Relaxed structures from a DFT study of an O vacancy near the interface of amorphous Al2O3 on amorphous InGa3Zn2O8

They can include metastable forms and reference structures, such as a clean host or a free molecule. Learned potentials proposed many of the starting structures, and made any amorphous part.

A reaction's end (Al52Ga30HIn10O157Zn20, charge +1), relaxed in r2SCAN:
270
Lattice="11 0 0 0 11 0 0 0 25.3497" pbc="T T T"
O 7.85 9.261 0.156
O 0.257 9.906 0.24
Ga 8.381 3.892 0.297
In 2.511 3.908 0.455
Zn 7.492 0.234 0.617
Zn 3.595 0.681 0.716
O 5.818 7.114 0.842
Ga 9.557 9.06 0.914
Ga 5.533 5.237 1.063
O 8.897 5.501 1.092
Ga 3.3 7.331 1.081
O 5.777 3.195 1.244
O 3.673 5.492 1.166
O 1.449 7.752 1.205
In 10.951 6.181 1.256
O 9.039 2.835 1.643
O 2.974 2.296 1.698
O 3.259 10.078 1.709
O 0.345 0.947 1.768
Zn 10.985 2.842 1.751
Zn 1.386 9.809 1.897
O 6.262 0.333 2.147
O 8.945 10.525 2.082
O 0.785 4.478 2.332
O 9.844 7.768 2.326
Ga 6.03 2.066 2.633
Zn 8.283 6.383 2.78
O 3.922 7.813 2.778
O 5.989 5.473 2.889
Ga 10.215 0.353 3.16
Zn 8.732 3.615 3.345
Ga 5.621 7.278 3.32
O 7.281 7.967 3.255
Ga 3.814 9.845 3.44
Ga 2.813 2.013 3.484
In 7.26 10.001 3.453
O 0.332 9.828 3.594
O 7.273 2.421 3.945
O 4.642 2.505 3.89
O 0.969 6.724 3.873
Zn 4.763 4.542 3.981
Ga 10.704 8.056 3.955
O 2.813 0.327 4.096
Ga 1.256 4.821 4.095
O 9.989 1.873 4.254
O 8.735 5.219 4.306
Zn 2.814 7.126 4.39
O 5.388 9.779 4.38
O 1.724 2.943 4.586
O 3.09 5.189 4.706
O 8.679 10.681 4.88
O 2.926 8.928 5.041
O 5.076 7.224 5.148
Zn 1.561 10.345 5.122
Ga 8.301 1.507 5.225
Ga 5.479 2.416 5.594
O 10.042 7.994 5.638
O 5.905 4.226 5.667
O 0.511 4.699 5.837
Zn 10.715 2.892 5.858
Ga 4.606 8.875 5.972
O 6.657 1.118 6.13
In 7.815 4.982 6.215
Zn 4.809 5.868 6.421
O 8.764 2.855 6.494
In 2.431 3.866 6.552
Zn 10.745 6.328 6.605
O 4.024 2.421 6.744
In 9.115 9.566 6.673
O 0.528 10.304 6.69
O 4.537 10.46 7
O 7.084 9.15 7.187
O 0.954 2.447 7.44
Ga 6.317 10.797 7.432
O 9.187 5.74 7.494
O 1.342 7.06 7.464
O 6.321 6.016 7.644
Zn 1.511 0.577 7.766
O 3.647 5.094 7.753
O 4.214 8.057 7.79
Ga 0.846 8.749 7.762
O 8.821 0.243 8.065
Ga 4.436 1.923 8.46
In 8.034 2.221 8.471
O 10.107 8.867 8.477
O 6.123 1.184 8.71
Zn 2.895 6.718 8.692
Ga 3.854 9.794 8.677
In 6.187 7.823 8.769
O 3.144 0.743 8.913
Ga 5.451 4.833 8.938
O 2.016 9.553 8.884
O 7.128 4.001 9.085
Ga 0.366 2.737 9.208
Zn 8.776 5.13 9.258
O 9.645 3.22 9.518
O 5.509 9.723 9.599
O 0.241 0.874 9.706
O 4.508 3.302 9.667
O 1.624 3.96 9.793
Ga 9.59 10.915 9.76
Ga 9.509 7.907 9.92
O 4.87 6.306 9.957
O 7.785 7.321 9.984
Zn 1.896 0.053 10.371
O 10.074 6.232 10.365
Zn 6.304 0.248 10.568
O 8.213 0.989 10.554
O 2.126 6.95 10.603
Ga 3.084 3.357 10.812
O 9.807 9.475 10.988
In 0.776 5.419 11.145
O 3.007 9.82 11.306
O 2.45 1.772 11.523
In 9.136 2.581 11.643
Zn 7.854 6.306 11.73
Ga 4.447 6.371 11.754
Ga 2.21 8.308 11.883
O 10.999 3.527 11.969
O 3.521 4.688 12.034
O 5.321 1.035 12.051
O 8.232 4.459 12.142
O 6.091 6.893 12.413
Zn 3.674 0.189 12.509
O 10.295 1.094 12.823
Ga 1.073 1.581 12.794
Ga 9.865 9.107 12.837
O 3.504 7.479 12.962
O 8.521 7.829 12.969
O 0.652 8.343 12.99
O 0.643 5.651 13.269
Ga 6.187 1.875 13.397
O 1.965 0.086 13.487
Ga 6.757 8.242 13.524
O 8.033 2.124 13.621
O 5.991 3.687 13.656
Al 0.072 4.062 13.681
Zn 4.11 4.138 13.753
Al 7.833 4.089 13.825
O 6.59 10.037 13.767
O 1.302 2.862 14.068
Al 0.727 7.065 14.26
O 9.731 10.029 14.425
Ga 9.461 0.949 14.575
O 9.564 4.048 14.592
O 7.516 5.603 14.792
Al 3.76 7.504 14.791
O 4.222 5.709 15.004
O 5.534 1.366 15.109
O 5.784 7.621 15.08
O 3.381 9.309 15.067
Al 2.018 10.486 15.115
O 2.113 6.8 15.264
O 10.365 7.293 15.32
Al 6.507 10.854 15.299
O 3.317 3.43 15.494
Al 5.893 5.792 15.609
Al 8.809 6.497 15.705
Al 1.483 2.511 15.836
O 8.101 0.373 15.905
O 10.571 1.908 15.888
Al 2.577 5.129 15.865
Al 9.978 9.005 15.93
O 2.332 0.954 16.035
O 0.708 9.67 16.036
O 0.878 4.285 16.111
O 8.299 8.215 16.08
Al 4.825 2.702 16.155
Al 9.899 3.589 16.383
O 5.862 4.128 16.467
O 5.776 9.823 16.508
Al 6.619 8.222 16.711
Al 4.103 9.383 16.693
O 8.181 2.888 16.929
O 9.054 5.204 16.932
O 4.117 7.677 17.014
O 6.726 6.382 17.171
Al 7.388 4.426 17.338
Al 8.08 1.231 17.459
O 2.715 5.316 17.608
O 4.399 1.962 17.662
O 2.984 10.205 17.663
O 1.634 2.537 17.797
Al 1.212 9.638 17.762
Al 2.773 1.036 17.913
Al 2.93 6.993 18.111
O 10.268 9.127 18.118
O 10.399 3.478 18.222
Al 1.258 4.356 18.221
O 1.483 7.979 18.236
O 6.641 0.656 18.313
O 6.924 8.554 18.444
O 9.458 0.829 18.497
O 0.994 0.204 18.601
Al 0.025 1.816 18.562
O 0.212 5.763 18.567
Al 9.568 5.075 18.943
Al 7.332 6.843 18.895
Al 10.836 7.458 18.96
O 7.581 4.783 19.068
O 9.07 6.878 19.105
Al 5.229 1.6 19.215
Al 6.492 10.11 19.314
Al 9.558 10.262 19.36
O 3.472 0.967 19.672
O 3.517 6.82 19.757
O 4.895 9.352 19.759
O 1.965 4.26 20.03
O 6.029 6.441 20.081
O 6.045 2.903 20.194
O 8.035 10.081 20.233
O 0.569 1.894 20.272
Al 1.118 0.146 20.479
Al 6.243 4.672 20.496
O 5.765 0.469 20.585
Al 4.902 7.781 20.552
O 2.266 9.738 20.632
O 9.891 4.751 20.677
O 0.276 7.512 20.691
Al 3.928 10.548 20.691
Al 3.004 5.491 20.791
O 10.555 10.333 20.782
Al 1.414 3.052 21.223
O 4.462 4.69 21.439
Al 0.144 5.845 21.546
Al 6.665 1.734 21.578
Al 1.832 8.158 21.551
O 6.599 8.296 21.673
O 7.308 5.095 21.944
O 1.899 6.261 21.929
O 3.761 8.098 21.93
Al 7.748 9.634 21.926
O 8.317 2.45 21.986
Al 8.936 4.33 22.126
O 2.797 2.474 22.247
O 1.131 0.412 22.277
O 0.528 3.995 22.398
Al 6.918 6.766 22.541
O 4.011 10.938 22.51
Al 10.748 10.225 22.61
Al 4.229 3.433 22.678
O 7.048 0.096 22.752
O 9.867 6.005 22.824
O 9.237 9.135 22.759
O 5.708 2.495 22.88
O 0.944 8.847 23.048
Al 2.586 0.857 23.058
Al 8.796 1.807 23.586
O 5.527 6.641 23.592
Al 9.261 7.496 23.575
Al 4.31 7.918 23.561
Al 5.447 10.825 23.579
O 10.086 0.613 23.891
O 9.347 3.642 23.945
Al 0.135 3.993 24.075
H 6.554 5.131 24.166
O 5.457 9.164 24.181
O 4.098 3.542 24.44
O 2.17 0.584 24.713
O 2.96 7.936 24.669
Al 5.75 2.62 24.791
Al 1.105 8.389 24.789
O 5.173 0.894 24.944
O 7.593 1.943 24.896
O 6.656 4.495 24.898
O 0.973 5.207 25.008
O 10.326 7.689 24.986
Al 6.659 8.03 24.952
O 0.598 2.637 25.118
Al 0.459 0.775 25.241

A reaction's end (Al52Ga30HIn10O157Zn20, charge +1), relaxed in r2SCAN:
270
Lattice="11 0 0 0 11 0 0 0 25.3497" pbc="T T T"
Ga 8.382 4.1 0.209
O 7.894 9.345 0.198
O 0.309 9.974 0.287
In 2.52 3.949 0.448
Zn 7.594 0.346 0.75
Zn 3.61 0.756 0.721
O 5.578 7.251 0.743
Ga 5.55 5.252 0.899
Ga 9.597 9.098 0.931
O 8.984 5.624 1.122
Ga 3.469 7.392 1.058
O 3.692 5.522 1.151
O 5.638 3.14 1.264
In 0.035 6.237 1.287
O 1.565 7.801 1.275
O 8.963 2.954 1.56
O 2.897 2.321 1.699
Zn 10.899 2.923 1.696
O 3.316 10.138 1.721
O 0.322 1.032 1.77
Zn 1.451 9.861 1.957
O 8.974 10.572 2.12
O 6.259 0.309 2.177
O 0.802 4.495 2.333
O 9.895 7.849 2.343
Ga 5.999 2.052 2.627
O 6.007 5.518 2.763
Zn 8.336 6.447 2.779
O 3.961 7.865 2.82
O 7.26 8.016 3.107
Ga 10.254 0.409 3.176
Zn 8.629 3.701 3.263
Ga 5.639 7.27 3.35
Ga 2.795 2.03 3.481
Ga 3.868 9.872 3.454
In 7.279 10.02 3.497
O 0.366 9.888 3.623
Zn 4.773 4.554 3.843
O 7.266 2.433 3.916
O 4.621 2.521 3.888
O 0.955 6.743 3.878
Ga 10.735 8.114 3.975
O 2.837 0.343 4.106
Ga 1.273 4.834 4.091
O 9.988 1.911 4.26
O 8.706 5.26 4.301
Zn 2.805 7.15 4.339
O 5.417 9.815 4.438
O 1.733 2.96 4.611
O 3.122 5.218 4.656
O 8.677 10.716 4.914
O 2.948 8.927 5.054
Ga 8.304 1.557 5.208
O 5.173 7.24 5.174
Zn 1.61 10.366 5.156
Ga 5.469 2.462 5.576
O 5.901 4.267 5.59
O 10.041 8.028 5.642
Zn 10.705 2.933 5.849
O 0.524 4.729 5.835
Ga 4.615 8.867 5.987
O 6.658 1.176 6.131
In 7.801 5.015 6.208
Zn 4.797 5.84 6.375
O 8.754 2.899 6.489
In 2.43 3.867 6.549
Zn 10.744 6.351 6.596
In 9.127 9.6 6.686
O 0.555 10.315 6.708
O 4.038 2.442 6.754
O 4.527 10.466 7.013
O 7.092 9.182 7.205
O 0.943 2.464 7.438
Ga 6.307 10.825 7.384
O 9.178 5.776 7.487
O 1.336 7.069 7.476
O 6.304 6.014 7.632
O 3.643 5.1 7.737
Zn 1.516 0.603 7.77
O 4.215 8.062 7.789
Ga 0.857 8.761 7.779
O 8.858 0.277 8.06
Ga 4.443 1.919 8.462
In 8.026 2.227 8.454
O 10.112 8.882 8.479
O 6.124 1.167 8.711
Zn 2.899 6.722 8.684
Ga 3.859 9.793 8.69
In 6.182 7.827 8.761
O 3.138 0.752 8.919
Ga 5.441 4.837 8.923
O 2.027 9.541 8.916
O 7.12 4.003 9.076
Ga 0.359 2.743 9.208
Zn 8.77 5.131 9.238
O 9.636 3.224 9.512
O 5.485 9.695 9.643
O 0.245 0.883 9.719
O 4.508 3.304 9.662
O 1.626 3.959 9.789
Ga 9.595 10.922 9.758
O 4.858 6.304 9.947
Ga 9.502 7.902 9.902
O 7.779 7.316 9.974
Zn 1.895 0.051 10.377
O 10.067 6.23 10.361
Zn 6.302 0.227 10.567
O 8.209 0.979 10.556
O 2.127 6.945 10.603
Ga 3.084 3.353 10.808
O 9.805 9.47 10.975
In 0.774 5.418 11.13
O 2.995 9.824 11.331
O 2.455 1.775 11.536
In 9.128 2.575 11.628
Zn 7.852 6.294 11.716
Ga 4.439 6.36 11.742
O -0.001 3.514 11.949
Ga 2.206 8.302 11.881
O 5.316 1.03 12.048
O 3.517 4.681 12.034
O 8.234 4.449 12.143
O 6.085 6.872 12.405
Zn 3.666 0.194 12.519
O 10.29 1.105 12.82
Ga 1.069 1.587 12.795
Ga 9.858 9.089 12.809
O 3.498 7.464 12.958
O 8.511 7.818 12.954
O 0.647 8.331 12.99
O 0.627 5.637 13.256
Ga 6.179 1.871 13.391
O 1.95 0.091 13.497
Ga 6.745 8.23 13.506
O 8.024 2.115 13.622
O 5.985 3.682 13.658
Al 0.052 4.05 13.655
Zn 4.101 4.128 13.752
Al 7.83 4.077 13.822
O 6.582 10.024 13.758
O 1.284 2.866 14.08
Al 0.72 7.045 14.25
O 9.72 10.026 14.385
Ga 9.451 0.949 14.562
O 9.562 4.028 14.592
O 7.513 5.589 14.787
Al 3.748 7.482 14.779
O 4.216 5.693 15.01
O 5.532 1.358 15.107
O 5.774 7.608 15.067
O 3.346 9.282 15.064
Al 1.989 10.469 15.116
O 2.103 6.773 15.259
O 10.352 7.276 15.304
Al 6.501 10.843 15.288
O 3.309 3.413 15.5
Al 5.891 5.778 15.602
Al 8.796 6.482 15.712
Al 1.471 2.492 15.846
O 8.101 0.349 15.9
O 10.563 1.889 15.892
Al 2.575 5.111 15.877
Al 9.957 8.995 15.863
O 2.316 0.93 16.043
O 0.669 9.662 16.044
O 8.294 8.214 16.064
Al 4.819 2.687 16.157
O 0.876 4.268 16.159
Al 9.896 3.571 16.387
O 5.855 4.115 16.473
O 5.755 9.814 16.487
Al 6.608 8.218 16.691
Al 4.085 9.365 16.678
O 8.174 2.863 16.928
O 9.057 5.182 16.927
O 4.125 7.663 17.02
O 6.743 6.378 17.149
Al 7.39 4.407 17.33
Al 8.084 1.205 17.456
O 2.714 5.305 17.623
O 4.387 1.924 17.655
O 2.966 10.165 17.669
O 1.629 2.51 17.813
Al 1.178 9.608 17.774
Al 2.76 0.999 17.913
Al 2.934 6.984 18.114
O 10.382 3.448 18.235
Al 1.246 4.333 18.213
O 1.466 7.937 18.211
O 10.281 9.111 18.188
O 6.643 0.619 18.311
O 6.933 8.559 18.417
O 9.441 0.803 18.525
O 0.994 0.192 18.604
Al 0.019 1.797 18.585
O 0.2 5.721 18.638
Al 7.332 6.848 18.876
Al 9.542 5.037 18.979
Al 10.819 7.435 18.961
O 7.583 4.769 19.056
O 9.065 6.851 19.104
Al 5.223 1.556 19.197
Al 6.515 10.091 19.325
Al 9.543 10.237 19.394
O 3.5 0.897 19.676
O 3.489 6.842 19.778
O 4.967 9.323 19.854
O 1.952 4.237 20.023
O 5.997 6.434 19.999
O 6.035 2.921 20.106
O 0.587 1.874 20.296
O 8.028 9.976 20.276
Al 1.135 0.135 20.473
Al 6.228 4.694 20.45
O 5.831 0.484 20.608
Al 4.912 7.729 20.607
O 2.236 9.7 20.598
O 9.834 4.668 20.717
O 0.264 7.505 20.689
Al 3.911 10.478 20.726
Al 3.01 5.458 20.759
O 10.545 10.384 20.805
Al 1.435 3.039 21.238
O 4.468 4.647 21.358
Al 6.622 1.85 21.475
Al 0.161 5.742 21.491
Al 1.851 8.1 21.473
O 6.681 8.087 21.838
O 7.28 5.05 21.931
O 1.914 6.25 21.884
O 3.725 8.193 21.914
O 8.287 2.37 21.991
Al 7.743 9.495 21.957
O 2.824 2.48 22.244
Al 8.86 4.202 22.154
O 1.209 0.35 22.287
O 0.573 4.021 22.393
O 4.043 10.943 22.508
Al 10.738 10.335 22.602
Al 4.249 3.474 22.689
O 7.186 0.039 22.84
O 5.71 2.489 22.845
O 9.966 6.151 22.753
Al 6.732 6.529 22.778
O 9.264 9.155 22.76
Al 2.638 0.886 23.081
O 0.779 8.715 23.064
Al 10.151 7.743 23.299
O 5.167 6.476 23.449
Al 8.497 1.35 23.469
Al 4.282 7.946 23.539
Al 5.48 10.882 23.587
O 10.061 0.562 23.843
O 9.325 3.867 23.91
Al 0.097 4.04 24.063
H 7.602 7.164 24.121
O 5.494 9.182 24.117
O 4.097 3.566 24.432
O 2.167 0.619 24.719
O 2.969 8.099 24.673
Al 5.803 2.7 24.819
O 5.138 0.952 24.91
O 7.577 1.852 24.868
O 6.686 4.508 24.922
Al 1.204 8.482 24.925
O 0.983 5.23 25.005
O 10.442 7.752 25.036
O 0.545 2.663 25.084
Al 6.627 8.231 25.115
Al 0.463 0.837 25.258

A reaction's end (Al52Ga30HIn10O157Zn20, charge +1), relaxed in r2SCAN:
270
Lattice="11 0 0 0 11 0 0 0 25.3497" pbc="T T T"
O 7.831 9.259 0.125
Ga 8.306 3.687 0.165
O 0.213 9.873 0.232
In 2.544 3.928 0.415
H 8.493 6.169 0.466
Zn 7.414 0.175 0.635
Zn 3.574 0.691 0.675
Ga 9.525 9.04 0.911
Ga 5.607 5.236 1.008
O 5.987 7.144 1.022
Ga 3.247 7.343 1.048
O 3.732 5.527 1.083
O 8.832 5.493 1.087
O 5.795 3.193 1.191
O 1.419 7.75 1.196
In 0.006 6.181 1.308
O 9.055 2.911 1.623
O 0.297 0.906 1.738
O 2.939 2.319 1.674
Zn 0.007 2.813 1.694
O 3.234 10.106 1.69
Zn 1.359 9.926 1.875
O 8.903 10.493 2.092
O 6.219 0.333 2.157
O 9.821 7.726 2.346
O 0.703 4.464 2.368
Ga 6.01 2.081 2.61
O 3.914 7.832 2.715
O 6.013 5.422 2.871
Zn 8.327 6.438 3.028
Ga 5.637 7.261 3.147
Ga 10.171 0.344 3.162
Zn 8.739 3.584 3.355
O 7.278 7.984 3.4
Ga 3.788 9.857 3.416
Ga 2.799 2.033 3.47
In 7.227 10.022 3.499
O 0.315 9.838 3.584
O 0.989 6.721 3.832
O 7.264 2.404 3.92
O 4.628 2.515 3.869
Zn 4.774 4.564 3.99
Ga 10.743 8.068 3.955
O 2.777 0.341 4.063
Ga 1.24 4.816 4.109
O 9.968 1.887 4.231
Zn 2.858 7.114 4.349
O 8.766 5.16 4.367
O 5.347 9.827 4.38
O 1.7 2.935 4.586
O 3.077 5.164 4.689
O 8.691 10.691 4.881
O 5.006 7.217 5.047
O 2.896 8.934 4.997
Zn 1.551 10.364 5.118
Ga 8.29 1.512 5.225
Ga 5.459 2.409 5.579
O 10.049 7.985 5.625
O 5.902 4.212 5.671
Zn 10.715 2.889 5.855
O 0.512 4.702 5.85
Ga 4.58 8.866 5.928
O 6.641 1.109 6.107
In 7.8 4.942 6.284
Zn 4.808 5.914 6.389
O 8.766 2.836 6.5
In 2.432 3.864 6.553
Zn 10.742 6.327 6.62
O 4.011 2.408 6.735
In 9.127 9.563 6.675
O 0.526 10.296 6.689
O 4.518 10.449 6.977
O 7.091 9.157 7.173
O 0.948 2.449 7.443
Ga 6.295 10.788 7.407
O 9.195 5.732 7.513
O 1.354 7.05 7.457
O 6.313 6.042 7.611
O 3.669 5.096 7.731
Zn 1.492 0.574 7.777
O 4.214 8.048 7.755
Ga 0.852 8.737 7.76
O 8.847 0.236 8.071
Ga 4.433 1.918 8.454
In 8.036 2.199 8.483
O 10.113 8.835 8.464
O 6.118 1.171 8.693
Zn 2.902 6.714 8.693
Ga 3.848 9.785 8.653
In 6.191 7.828 8.758
O 3.143 0.736 8.905
Ga 5.43 4.838 8.897
O 2.016 9.546 8.883
O 7.12 4.008 8.984
Ga 0.363 2.742 9.215
Zn 8.78 5.124 9.279
O 9.637 3.217 9.527
O 5.5 9.716 9.58
O 0.248 0.875 9.708
O 4.508 3.301 9.655
O 1.626 3.963 9.791
Ga 9.594 10.919 9.774
O 4.867 6.307 9.938
Ga 9.51 7.902 9.921
O 7.787 7.309 9.97
Zn 1.91 0.057 10.376
O 10.075 6.23 10.382
Zn 6.293 0.238 10.56
O 8.207 0.991 10.55
O 2.13 6.949 10.602
Ga 3.089 3.355 10.812
O 9.81 9.472 10.984
In 0.782 5.419 11.156
O 3.01 9.815 11.307
O 2.452 1.772 11.522
In 9.141 2.574 11.658
Zn 7.859 6.31 11.735
Ga 4.45 6.373 11.743
Ga 2.212 8.305 11.889
O 5.319 1.035 12.04
O 0 3.526 11.972
O 3.527 4.689 12.027
O 8.224 4.455 12.133
O 6.093 6.901 12.399
Zn 3.682 0.177 12.517
O 10.299 1.084 12.822
Ga 1.079 1.574 12.8
Ga 9.868 9.108 12.842
O 3.509 7.476 12.96
O 8.519 7.836 12.958
O 0.651 8.337 12.991
O 0.639 5.649 13.275
Ga 6.186 1.875 13.388
O 1.973 0.079 13.488
Ga 6.757 8.243 13.525
O 8.033 2.119 13.613
O 5.991 3.687 13.651
Al 0.073 4.059 13.689
Al 7.831 4.092 13.823
Zn 4.111 4.15 13.754
O 6.586 10.041 13.756
O 1.302 2.857 14.07
Al 0.724 7.063 14.269
O 9.732 10.025 14.432
Ga 9.461 0.943 14.582
O 9.56 4.033 14.592
O 7.519 5.608 14.785
Al 3.765 7.505 14.795
O 4.23 5.713 15.008
O 5.53 1.368 15.097
O 5.79 7.623 15.077
O 3.39 9.308 15.069
Al 2.026 10.482 15.121
O 2.118 6.801 15.259
O 10.362 7.286 15.33
Al 6.501 10.853 15.29
O 3.319 3.437 15.492
Al 5.901 5.797 15.616
Al 8.801 6.498 15.722
Al 1.487 2.515 15.839
O 8.091 0.376 15.903
O 10.568 1.902 15.891
Al 2.583 5.138 15.878
Al 9.982 9 15.945
O 2.329 0.958 16.031
O 0.716 9.662 16.032
Al 4.828 2.707 16.147
O 0.888 4.285 16.115
O 8.296 8.22 16.076
Al 9.887 3.577 16.39
O 5.865 4.131 16.468
O 5.777 9.826 16.501
Al 6.62 8.227 16.718
Al 4.109 9.379 16.703
O 8.167 2.88 16.947
O 9.052 5.19 16.932
O 4.132 7.673 17.015
O 6.741 6.386 17.173
Al 7.382 4.425 17.359
Al 8.066 1.22 17.465
O 4.396 1.959 17.646
O 2.727 5.323 17.622
O 2.977 10.207 17.652
O 1.634 2.529 17.803
Al 1.217 9.628 17.761
Al 2.773 1.032 17.908
O 10.271 9.114 18.092
O 10.393 3.46 18.219
Al 1.276 4.348 18.229
Al 2.974 6.997 18.154
O 1.502 7.968 18.233
O 6.629 0.648 18.329
O 6.938 8.569 18.444
O 9.445 0.804 18.497
O 0.986 0.192 18.605
Al 0.016 1.8 18.559
O 0.22 5.74 18.578
Al 9.566 5.065 18.942
Al 7.347 6.863 18.911
Al 10.852 7.442 18.94
O 7.593 4.792 19.085
O 9.09 6.877 19.081
Al 5.22 1.595 19.197
Al 6.476 10.099 19.348
Al 9.531 10.225 19.346
O 3.5 0.957 19.661
O 4.858 9.366 19.723
O 3.561 6.826 19.794
O 1.988 4.244 20.038
O 6 2.97 20.142
O 6.081 6.489 20.11
O 8.028 10.046 20.247
O 0.554 1.876 20.276
Al 1.069 0.125 20.489
Al 6.258 4.749 20.529
O 5.812 0.507 20.623
O 2.232 9.736 20.63
O 9.877 4.711 20.67
O 0.279 7.507 20.668
Al 5.002 7.839 20.682
Al 3.89 10.519 20.675
Al 3.012 5.503 20.802
O 10.521 10.289 20.774
Al 1.392 3.048 21.219
Al 6.638 1.869 21.462
O 4.467 4.713 21.488
Al 0.116 5.847 21.524
Al 1.822 8.129 21.543
O 6.301 8.556 21.777
O 1.867 6.23 21.926
Al 7.675 9.556 21.918
O 8.32 2.344 21.962
O 7.288 4.894 22.043
O 3.688 8.095 21.95
Al 8.979 4.197 22.132
O 2.769 2.441 22.24
O 1.081 0.365 22.289
O 0.491 3.963 22.4
O 4.002 10.927 22.495
Al 4.202 3.399 22.644
Al 10.695 10.132 22.586
O 9.159 9.013 22.735
O 5.694 2.463 22.846
O 9.867 6.019 22.784
O 7.183 0.085 22.887
Al 2.549 0.815 23.042
O 0.892 8.797 23.041
Al 8.507 1.329 23.435
Al 6.889 5.848 23.497
Al 5.453 10.843 23.548
Al 9.203 7.417 23.578
Al 4.295 8.027 23.556
O 10.003 0.461 23.849
O 9.321 3.747 23.933
O 5.458 6.751 23.85
Al 0.086 3.959 24.075
O 5.386 9.249 24.303
O 4.102 3.539 24.403
O 2.131 0.549 24.701
O 2.924 7.988 24.664
Al 5.727 2.635 24.753
O 6.73 4.574 24.818
Al 1.066 8.378 24.781
O 5.157 0.919 24.916
O 7.585 1.902 24.873
O 0.953 5.153 25.041
O 10.274 7.637 25.012
Al 6.571 8.061 24.977
O 0.536 2.577 25.08
Al 0.394 0.736 25.177
